Relaxed structures: R-3c GaF3(10-14) on P3221 SiO2(01-11)

2 cells of GaF3(10-14) on 2 of SiO2(01-11), with [1-210] along [2-1-10]; the film is strained by +0.9% and −3.7% in the plane and +0.1% along its normal. The learned potential PET-MAD placed the film on the substrate, for up to three pairs of terminations. DFT then relaxed up to 6 Å on each side of the interface, with the rest of the substrate held and the rest of the film rigid, and the same atoms of each slab alone.

The interface (84 F, 28 Ga, 72 O and 36 Si atoms), relaxed in r2SCAN+rVV10:
220
Lattice="4.874 0 0 0 13.6808 0 0 0 51.2" pbc="T T F"
O 3.545 5.478 6.663
O 1.108 12.318 6.663
O 1.809 3.472 7.462
O 4.245 10.313 7.462
Si 2.731 4.816 7.777
Si 0.294 11.656 7.777
O 4.761 1.616 7.927
O 2.324 8.456 7.927
Si 1.31 2.265 8.347
Si 3.747 9.106 8.347
O 2.303 0.99 8.476
O 4.74 7.83 8.476
Si 3.807 0.562 8.632
O 1.646 5.864 8.566
Si 1.37 7.403 8.632
O 4.083 12.705 8.566
O 3.58 4.306 9.135
O 1.143 11.146 9.135
O 1.1 2.708 9.908
O 3.537 9.549 9.908
O 4.152 0.84 10.578
O 1.715 7.68 10.578
Si 3.594 4.703 10.666
Si 1.157 11.543 10.666
O 4.586 5.973 10.95
O 2.149 12.813 10.95
Si 0.173 2.236 11.1
Si 2.61 9.077 11.1
O 2.179 5.136 11.301
O 4.616 11.976 11.301
O 4.017 3.386 11.529
Si 1.16 6.329 11.52
O 1.58 10.226 11.529
Si 3.597 13.17 11.52
O 1.107 1.922 12.355
O 3.544 8.762 12.355
O 1.107 6.646 13.096
O 3.544 13.487 13.096
Si 1.132 2.183 13.951
Si 3.569 9.024 13.951
O 4.112 5.115 14.099
O 1.675 11.955 14.099
O 2.092 3.444 14.271
O 4.529 10.285 14.271
Si 0.173 6.402 14.386
Si 2.61 13.242 14.386
O 4.529 2.519 14.501
O 2.092 9.36 14.501
O 1.675 0.849 14.674
O 4.112 7.689 14.674
Si 3.569 3.78 14.822
Si 1.132 10.621 14.822
O 1.107 6.158 15.677
O 3.544 12.998 15.677
O 3.544 4.042 16.417
O 1.107 10.882 16.417
Si 1.132 6.419 17.272
Si 3.569 13.259 17.272
O 1.675 2.51 17.421
O 4.112 9.351 17.421
O 4.529 0.84 17.593
O 2.092 7.68 17.593
Si 2.61 3.797 17.708
Si 0.173 10.638 17.708
O 4.529 6.755 17.823
O 2.092 13.595 17.823
O 1.675 5.085 17.995
O 4.112 11.925 17.995
Si 1.132 1.176 18.143
Si 3.569 8.016 18.143
O 3.544 3.553 18.999
O 1.107 10.393 18.999
O 1.107 1.437 19.739
O 3.544 8.277 19.739
Si 3.55 3.815 20.599
O 1.61 6.743 20.637
Si 1.188 10.657 20.605
O 4.503 5.076 20.917
O 2.183 11.892 20.946
Si 2.579 7.984 20.992
O 4.224 13.571 21.048
Si 0.236 1.243 21.088
O 2.064 4.156 21.12
O 4.604 10.976 21.203
O 4.092 2.476 21.305
O 1.705 9.304 21.317
Si 1.111 5.427 21.44
Si 3.627 12.188 21.635
O 1.306 1.23 22.291
O 3.487 7.614 22.262
O 1.153 5.748 23.02
O 3.522 12.257 23.254
Si 3.424 7.917 23.85
Si 1.25 1.305 23.901
O 4.207 4.184 23.934
O 1.41 10.941 24.002
O 4.292 9.269 24.102
O 1.888 8.28 24.231
O 4.628 1.609 24.409
O 2.201 2.502 24.445
Si 0.265 5.462 24.352
Si 2.412 12.162 24.439
Si 0.926 9.524 24.538
O 1.587 13.538 24.473
O 4.098 6.683 24.616
Si 3.73 2.89 24.761
O 1.232 5.212 25.605
O 2.905 11.852 25.932
F 0.846 9.598 26.17
F 4.027 3.331 26.258
F 3.019 1.027 26.693
F 3.065 8.002 26.681
F 1.865 3.328 27.389
Ga 1.527 5.194 27.368
F 0.957 13.506 27.43
Ga 2.087 11.998 27.534
F 0.843 6.927 27.606
Ga 1.728 1.531 27.782
Ga 1.791 8.538 27.77
F 2.544 10.245 27.947
F 3.077 5.543 28.379
F 0.091 2.031 28.547
F 0.217 9.132 28.62
F 3.389 12.674 28.626
F 0.59 4.75 28.958
F 0.879 11.675 29.084
F 2.572 1.326 29.416
F 2.638 8.104 29.393
F 3.439 3.597 30.15
Ga 4.099 5.332 30.093
F 0.002 7.01 30.134
Ga 4.197 8.742 30.237
Ga 4.294 12.161 30.195
F 0.105 0.205 30.29
Ga 4.187 1.891 30.26
F 3.528 10.477 30.26
F 0.851 2.518 31.149
F 2.638 5.902 31.102
F 0.884 9.301 31.144
F 2.733 12.742 31.167
F 0.255 5.027 31.713
F 0.29 11.794 31.809
F 3.318 1.587 31.89
F 3.324 8.41 31.878
F 1.036 0.456 32.775
Ga 1.766 2.164 32.776
F 2.483 3.878 32.774
Ga 1.768 5.589 32.774
F 1.036 7.296 32.775
Ga 1.766 9.005 32.776
F 2.483 10.718 32.774
Ga 1.768 12.43 32.774
F 0.219 2.743 33.715
F 3.316 6.154 33.718
F 0.219 9.583 33.715
F 3.316 12.995 33.718
F 2.666 1.849 34.42
F 0.873 5.271 34.417
F 2.666 8.689 34.42
F 0.873 12.111 34.417
F 0.046 0.714 35.366
Ga 4.205 2.425 35.365
F 3.473 4.132 35.367
Ga 4.203 5.841 35.367
F 0.046 7.554 35.366
Ga 4.205 9.265 35.365
F 3.473 10.972 35.367
Ga 4.203 12.681 35.367
F 0.879 2.99 36.31
F 2.656 6.419 36.307
F 0.879 9.83 36.31
F 2.656 13.259 36.307
F 3.31 2.107 37.009
F 0.229 5.525 37.012
F 3.31 8.947 37.009
F 0.229 12.365 37.012
F 1.036 0.968 37.959
Ga 1.766 2.676 37.959
F 2.483 4.39 37.958
Ga 1.768 6.101 37.957
F 1.036 7.808 37.959
Ga 1.766 9.517 37.959
F 2.483 11.23 37.958
Ga 1.768 12.942 37.957
F 0.219 3.254 38.899
F 3.316 6.666 38.901
F 0.219 10.095 38.899
F 3.316 13.506 38.901
F 2.646 2.345 39.609
F 0.889 5.768 39.61
F 2.646 9.186 39.609
F 0.889 12.609 39.61
F 0.058 1.23 40.518
Ga 4.174 2.925 40.541
F 3.472 4.65 40.517
Ga 4.236 6.343 40.544
F 0.058 8.071 40.518
Ga 4.174 9.765 40.541
F 3.472 11.49 40.517
Ga 4.236 13.183 40.544
F 2.733 0.161 41.455
F 0.803 3.585 41.451
F 2.733 7.002 41.455
F 0.803 10.425 41.451
F 3.287 2.625 42.23
F 0.254 6.045 42.229
F 3.287 9.466 42.23
F 0.254 12.885 42.229
F 0.997 1.503 42.978
F 2.546 4.922 42.982
F 0.997 8.344 42.978
F 2.546 11.763 42.982
Ga 1.709 3.234 43.064
Ga 1.829 6.65 43.068
Ga 1.709 10.074 43.064
Ga 1.829 13.491 43.068
F 2.665 0.257 44.516
F 0.854 3.684 44.5
F 2.665 7.097 44.516
F 0.854 10.524 44.5

The strained slab of R-3c GaF3(10-14) alone (84 F and 28 Ga atoms), relaxed in r2SCAN+rVV10:
112
Lattice="4.874 0 0 0 13.6808 0 0 0 32" pbc="T T F"
F 2.702 1.147 6.891
F 0.824 4.546 6.916
F 2.702 7.987 6.89
F 0.821 11.388 6.915
Ga 1.84 1.597 8.322
Ga 1.713 5.014 8.328
Ga 1.838 8.44 8.321
Ga 1.712 11.852 8.326
F 2.55 3.328 8.389
F 1.013 6.748 8.393
F 2.554 10.169 8.394
F 1.014 13.585 8.395
F 0.259 2.206 9.152
F 3.297 5.625 9.153
F 0.256 9.045 9.15
F 3.295 12.461 9.154
F 2.738 1.247 9.93
F 0.815 4.667 9.934
F 2.739 8.093 9.927
F 0.816 11.509 9.934
Ga 4.244 1.908 10.836
Ga 4.184 5.331 10.839
Ga 4.243 8.752 10.836
Ga 4.183 12.169 10.838
F 0.068 0.183 10.861
F 3.488 3.605 10.866
F 0.067 7.027 10.861
F 3.481 10.445 10.864
F 0.895 2.485 11.769
F 2.66 5.912 11.771
F 0.892 9.33 11.771
F 2.658 12.751 11.77
F 3.313 1.58 12.474
F 0.23 5.006 12.479
F 3.318 8.427 12.477
F 0.232 11.845 12.478
F 1.044 0.45 13.419
Ga 1.774 2.159 13.419
F 2.492 3.873 13.418
Ga 1.776 5.584 13.417
F 1.044 7.291 13.419
Ga 1.774 9 13.419
F 2.492 10.713 13.418
Ga 1.776 12.425 13.417
F 0.227 2.737 14.359
F 3.324 6.149 14.361
F 0.227 9.578 14.359
F 3.324 12.989 14.361
F 2.674 1.843 15.064
F 0.882 5.266 15.061
F 2.674 8.684 15.064
F 0.882 12.106 15.061
F 0.055 0.708 16.01
Ga 4.213 2.42 16.009
F 3.481 4.126 16.011
Ga 4.211 5.835 16.011
F 0.055 7.549 16.01
Ga 4.213 9.26 16.009
F 3.481 10.967 16.011
Ga 4.211 12.676 16.011
F 0.887 2.985 16.953
F 2.664 6.413 16.951
F 0.887 9.825 16.953
F 2.664 13.254 16.951
F 3.318 2.102 17.652
F 0.237 5.52 17.656
F 3.318 8.942 17.652
F 0.237 12.36 17.656
F 1.044 0.962 18.602
Ga 1.774 2.671 18.603
F 2.492 4.384 18.602
Ga 1.776 6.096 18.601
F 1.044 7.803 18.602
Ga 1.774 9.511 18.603
F 2.492 11.225 18.602
Ga 1.776 12.936 18.601
F 0.227 3.249 19.542
F 3.324 6.661 19.545
F 0.227 10.089 19.542
F 3.324 13.501 19.545
F 2.655 2.34 20.252
F 0.897 5.763 20.254
F 2.655 9.18 20.252
F 0.897 12.603 20.254
F 0.067 1.225 21.162
Ga 4.183 2.919 21.185
F 3.481 4.644 21.161
Ga 4.245 6.338 21.188
F 0.067 8.065 21.162
Ga 4.183 9.76 21.185
F 3.481 11.485 21.161
Ga 4.245 13.178 21.188
F 2.742 0.156 22.099
F 0.812 3.579 22.095
F 2.742 6.996 22.099
F 0.812 10.42 22.095
F 3.295 2.62 22.873
F 0.262 6.039 22.873
F 3.295 9.46 22.873
F 0.262 12.88 22.873
F 1.005 1.498 23.622
F 2.554 4.917 23.626
F 1.005 8.338 23.622
F 2.554 11.758 23.626
Ga 1.717 3.228 23.707
Ga 1.837 6.645 23.712
Ga 1.717 10.069 23.707
Ga 1.837 13.486 23.712
F 0.862 3.678 25.144
F 0.862 10.519 25.144
F 2.674 0.252 25.16
F 2.674 7.092 25.16
